Relaxed structures: P4/nmm BaZrN2(001) on Immm Na2PtO2(010)

5 cells of BaZrN2(001) on 3 of Na2PtO2(010), with [2-10] along [001]; the film is strained by +1.1% and +0.5% in the plane and −0.6% along its normal. The learned potential PET-MAD placed the film on the substrate, for up to three pairs of terminations. DFT then relaxed up to 6 Å on each side of the interface, with the rest of the substrate held and the rest of the film rigid, and the same atoms of each slab alone.

The interface (30 Ba, 60 N, 48 Na, 48 O, 24 Pt and 30 Zr atoms), relaxed in r2SCAN+rVV10:
240
Lattice="0 9.351 0 -9.4078 0 0 0 0 56" pbc="T T F"
Na -7.84 1.813 7.404
Na -4.704 1.813 7.404
Na -1.568 1.813 7.404
O -6.272 3.378 7.39
O -3.136 3.378 7.39
O 0 3.378 7.39
Pt -7.842 4.676 7.426
Pt -4.706 4.676 7.426
Pt -1.57 4.676 7.426
O -6.273 5.975 7.384
O -3.137 5.975 7.384
O -0.001 5.975 7.384
Na -7.838 7.54 7.408
Na -4.702 7.54 7.408
Na -1.566 7.54 7.408
O -7.843 1.315 9.629
O -4.707 1.315 9.629
O -1.571 1.315 9.629
O -7.841 8.034 9.629
O -4.705 8.034 9.629
O -1.569 8.034 9.629
Pt -6.274 9.349 9.586
Pt -3.138 9.349 9.586
Pt -0.002 9.349 9.586
Na -6.276 3.062 9.663
Na -3.14 3.062 9.663
Na -0.004 3.062 9.663
Na -6.271 6.29 9.663
Na -3.135 6.29 9.663
Na 0.001 6.29 9.663
Na -7.84 1.646 11.918
Na -4.704 1.646 11.918
Na -1.568 1.646 11.918
O -6.272 3.351 11.918
O -3.136 3.351 11.918
O 0 3.351 11.918
Pt -7.84 4.676 11.918
Pt -4.704 4.676 11.918
Pt -1.568 4.676 11.918
O -6.272 6 11.918
O -3.136 6 11.918
O 0 6 11.918
Na -7.84 7.705 11.918
Na -4.704 7.705 11.918
Na -1.568 7.705 11.918
Pt -6.272 0 14.187
Pt -3.136 0 14.187
Pt 0 0 14.187
O -7.84 1.325 14.187
O -4.704 1.325 14.187
O -1.568 1.325 14.187
Na -6.272 3.03 14.187
Na -3.136 3.03 14.187
Na 0 3.03 14.187
Na -6.272 6.321 14.187
Na -3.136 6.321 14.187
Na 0 6.321 14.187
O -7.84 8.026 14.187
O -4.704 8.026 14.187
O -1.568 8.026 14.187
Na -7.84 1.646 16.457
Na -4.704 1.646 16.457
Na -1.568 1.646 16.457
O -6.272 3.351 16.457
O -3.136 3.351 16.457
O 0 3.351 16.457
Pt -7.84 4.676 16.457
Pt -4.704 4.676 16.457
Pt -1.568 4.676 16.457
O -6.272 6 16.457
O -3.136 6 16.457
O 0 6 16.457
Na -7.84 7.705 16.457
Na -4.704 7.705 16.457
Na -1.568 7.705 16.457
Pt -6.273 0.001 18.72
Pt -3.137 -0.001 18.72
Pt -0.001 0 18.706
O -7.842 1.322 18.727
O -4.707 1.317 18.738
O -1.567 1.319 18.696
Na -6.27 3.037 18.745
Na -3.145 3.022 18.705
Na -6.266 6.331 18.703
Na -3.141 6.314 18.746
O -7.844 8.032 18.699
O -4.703 8.034 18.738
O -1.568 8.029 18.729
Na -9.404 3.042 18.759
Na -0.005 6.309 18.762
Na -1.55 1.618 20.919
O -3.138 3.365 20.938
O -6.276 5.987 20.932
Na -7.868 7.735 20.927
Na -7.826 1.646 21.018
Na -4.742 1.629 21.031
O -6.277 3.364 21.049
Pt -4.707 4.676 21.019
Na -4.671 7.726 21.029
Na -1.585 7.703 21.021
O -0.002 3.359 21.129
Pt -7.848 4.673 21.081
Pt -1.566 4.679 21.085
O -3.137 5.989 21.054
O -0.004 5.992 21.138
Pt -0.006 -0.001 23.145
O -1.621 1.261 23.113
Na -3.06 2.956 23.069
Na -6.35 6.4 23.056
O -7.792 8.09 23.127
Pt -6.25 0.031 23.223
Pt -3.167 9.324 23.221
O -7.847 1.331 23.252
O -4.666 1.371 23.337
O -4.752 7.986 23.337
O -1.574 8.02 23.254
Na -0.096 2.79 23.447
Na -6.349 3.02 23.509
Na -3.082 6.331 23.506
Na -9.315 6.571 23.487
Ba -7.704 0.887 25.991
Ba -3.908 2.373 25.983
Ba -5.566 6.951 25.983
Ba -1.765 8.443 25.994
N -6.662 3.588 26.151
N -2.82 5.737 26.15
N -0.95 1.98 26.31
Ba -0.042 4.658 26.338
N -8.54 7.34 26.303
N -4.747 9.339 26.464
Zr -6.601 3.719 28.16
Zr -2.883 5.606 28.16
Zr -0.985 1.877 28.267
Zr -8.498 7.445 28.262
Zr -4.743 9.338 28.395
N -8.501 2.808 28.935
N -4.742 4.663 28.892
N -0.983 6.516 28.934
N -2.856 0.937 29.034
N -5.691 1.89 29.016
N -1.92 3.763 28.954
N -7.564 5.562 28.954
N -3.794 7.434 29.014
N -6.629 8.387 29.032
N -0.038 9.336 28.958
Zr -7.576 0.933 29.691
Zr -3.8 2.819 29.69
Zr -0.038 4.662 29.702
Zr -5.685 6.506 29.69
Zr -1.909 8.391 29.691
N -7.564 0.921 31.677
N -3.801 2.791 31.677
N -0.038 4.662 31.677
N -5.683 6.532 31.677
N -1.919 8.402 31.677
Ba -0.98 1.858 31.85
Ba -6.625 3.728 31.85
Ba -2.862 5.598 31.85
Ba -8.506 7.468 31.85
Ba -4.743 9.338 31.85
Ba -7.566 0.922 34.391
Ba -3.803 2.793 34.391
Ba -0.039 4.663 34.391
Ba -5.684 6.533 34.391
Ba -1.921 8.403 34.391
N -0.98 1.857 34.565
N -6.625 3.727 34.565
N -2.862 5.597 34.565
N -8.506 7.468 34.565
N -4.743 9.338 34.565
Zr -0.981 1.857 36.554
Zr -6.626 3.727 36.554
Zr -2.863 5.597 36.554
Zr -8.508 7.467 36.554
Zr -4.745 9.338 36.554
N -2.862 0.921 37.269
N -5.685 1.857 37.287
N -8.507 2.792 37.269
N -1.922 3.727 37.287
N -4.744 4.662 37.269
N -7.566 5.597 37.287
N -0.981 6.532 37.269
N -3.803 7.467 37.287
N -6.626 8.402 37.269
N -0.04 9.337 37.287
Zr -7.566 0.922 38.001
Zr -3.803 2.793 38.001
Zr -0.04 4.663 38.001
Zr -5.685 6.533 38.001
Zr -1.922 8.403 38.001
N -7.564 0.921 39.99
N -3.801 2.791 39.99
N -0.038 4.662 39.99
N -5.683 6.532 39.99
N -1.919 8.402 39.99
Ba -0.98 1.858 40.163
Ba -6.625 3.728 40.163
Ba -2.862 5.598 40.163
Ba -8.506 7.468 40.163
Ba -4.743 9.338 40.163
Ba -7.566 0.922 42.703
Ba -3.803 2.793 42.703
Ba -0.039 4.663 42.703
Ba -5.684 6.533 42.703
Ba -1.921 8.403 42.703
N -0.98 1.857 42.878
N -6.625 3.727 42.878
N -2.862 5.597 42.878
N -8.506 7.468 42.878
N -4.743 9.338 42.878
Zr -0.981 1.856 44.861
Zr -6.625 3.726 44.861
Zr -2.862 5.596 44.861
Zr -8.507 7.467 44.861
Zr -4.744 9.337 44.861
N -2.862 0.918 45.562
N -5.684 1.852 45.581
N -8.507 2.788 45.562
N -1.921 3.723 45.581
N -4.744 4.658 45.562
N -7.565 5.593 45.581
N -0.981 6.528 45.562
N -3.802 7.463 45.581
N -6.626 8.399 45.562
N -0.039 9.333 45.581
Zr -7.566 0.919 46.292
Zr -3.803 2.79 46.292
Zr -0.04 4.66 46.292
Zr -5.684 6.53 46.292
Zr -1.921 8.4 46.292
N -7.561 0.916 48.263
N -3.798 2.786 48.263
N -0.035 4.656 48.263
N -5.68 6.526 48.263
N -1.916 8.397 48.263
Ba -0.973 1.856 48.581
Ba -6.617 3.727 48.581
Ba -2.854 5.597 48.581
Ba -8.499 7.467 48.581
Ba -4.736 9.337 48.581

The strained slab of P4/nmm BaZrN2(001) alone (30 Ba, 60 N and 30 Zr atoms), relaxed in r2SCAN+rVV10:
120
Lattice="0 9.351 0 -9.4078 0 0 0 0 35.84" pbc="T T F"
Ba -7.542 0.923 6.698
Ba -3.776 2.79 6.696
Ba -0.015 4.66 6.699
Ba -5.659 6.532 6.696
Ba -1.894 8.399 6.697
N -0.987 1.869 6.938
N -6.631 3.737 6.937
N -2.868 5.608 6.938
N -8.514 7.479 6.937
N -4.749 9.347 6.938
Zr -0.977 1.863 8.906
Zr -6.621 3.733 8.906
Zr -2.859 5.603 8.906
Zr -8.503 7.473 8.906
Zr -4.74 9.343 8.906
N -2.86 0.928 9.623
N -5.683 1.862 9.637
N -8.504 2.799 9.621
N -1.919 3.732 9.638
N -4.741 4.669 9.623
N -7.564 5.602 9.637
N -0.978 6.539 9.621
N -3.801 7.472 9.639
N -6.623 8.409 9.622
N -0.038 9.343 9.637
Zr -7.564 0.928 10.349
Zr -3.801 2.798 10.35
Zr -0.038 4.668 10.349
Zr -5.683 6.538 10.35
Zr -1.92 8.408 10.35
N -7.568 0.926 12.333
N -3.804 2.796 12.333
N -0.041 4.666 12.333
N -5.686 6.536 12.333
N -1.923 8.407 12.333
Ba -0.984 1.862 12.506
Ba -6.628 3.732 12.506
Ba -2.865 5.603 12.506
Ba -8.51 7.473 12.506
Ba -4.747 9.343 12.506
Ba -7.569 0.927 15.047
Ba -3.806 2.797 15.047
Ba -0.043 4.668 15.047
Ba -5.688 6.538 15.047
Ba -1.924 8.408 15.047
N -0.984 1.861 15.221
N -6.628 3.732 15.221
N -2.865 5.602 15.221
N -8.51 7.472 15.221
N -4.747 9.342 15.221
Zr -0.985 1.861 17.21
Zr -6.63 3.732 17.21
Zr -2.866 5.602 17.21
Zr -8.511 7.472 17.21
Zr -4.748 9.342 17.21
N -2.866 0.926 17.925
N -5.688 1.861 17.943
N -8.511 2.796 17.925
N -1.925 3.731 17.943
N -4.747 4.667 17.925
N -7.57 5.602 17.943
N -0.984 6.537 17.925
N -3.807 7.472 17.943
N -6.629 8.407 17.925
N -0.044 9.342 17.943
Zr -7.57 0.927 18.657
Zr -3.807 2.797 18.657
Zr -0.043 4.668 18.657
Zr -5.688 6.538 18.657
Zr -1.925 8.408 18.657
N -7.568 0.926 20.646
N -3.804 2.796 20.646
N -0.041 4.666 20.646
N -5.686 6.536 20.646
N -1.923 8.407 20.646
Ba -0.984 1.862 20.819
Ba -6.628 3.732 20.819
Ba -2.865 5.603 20.819
Ba -8.51 7.473 20.819
Ba -4.747 9.343 20.819
Ba -7.569 0.927 23.359
Ba -3.806 2.797 23.359
Ba -0.043 4.668 23.359
Ba -5.688 6.538 23.359
Ba -1.924 8.408 23.359
N -0.984 1.861 23.534
N -6.628 3.732 23.534
N -2.865 5.602 23.534
N -8.51 7.472 23.534
N -4.747 9.342 23.534
Zr -0.984 1.861 25.517
Zr -6.629 3.731 25.517
Zr -2.866 5.601 25.517
Zr -8.51 7.471 25.517
Zr -4.747 9.341 25.517
N -2.866 0.922 26.217
N -5.687 1.857 26.237
N -8.511 2.792 26.217
N -1.924 3.727 26.237
N -4.747 4.663 26.217
N -7.569 5.597 26.237
N -0.984 6.533 26.217
N -3.805 7.468 26.237
N -6.629 8.403 26.217
N -0.042 9.338 26.237
Zr -7.569 0.924 26.948
Zr -3.806 2.794 26.948
Zr -0.043 4.665 26.948
Zr -5.688 6.535 26.948
Zr -1.925 8.405 26.948
N -7.564 0.921 28.919
N -3.801 2.791 28.919
N -0.038 4.661 28.919
N -5.683 6.531 28.919
N -1.92 8.402 28.919
Ba -0.976 1.861 29.237
Ba -6.621 3.731 29.237
Ba -2.858 5.601 29.237
Ba -8.502 7.472 29.237
Ba -4.739 9.342 29.237
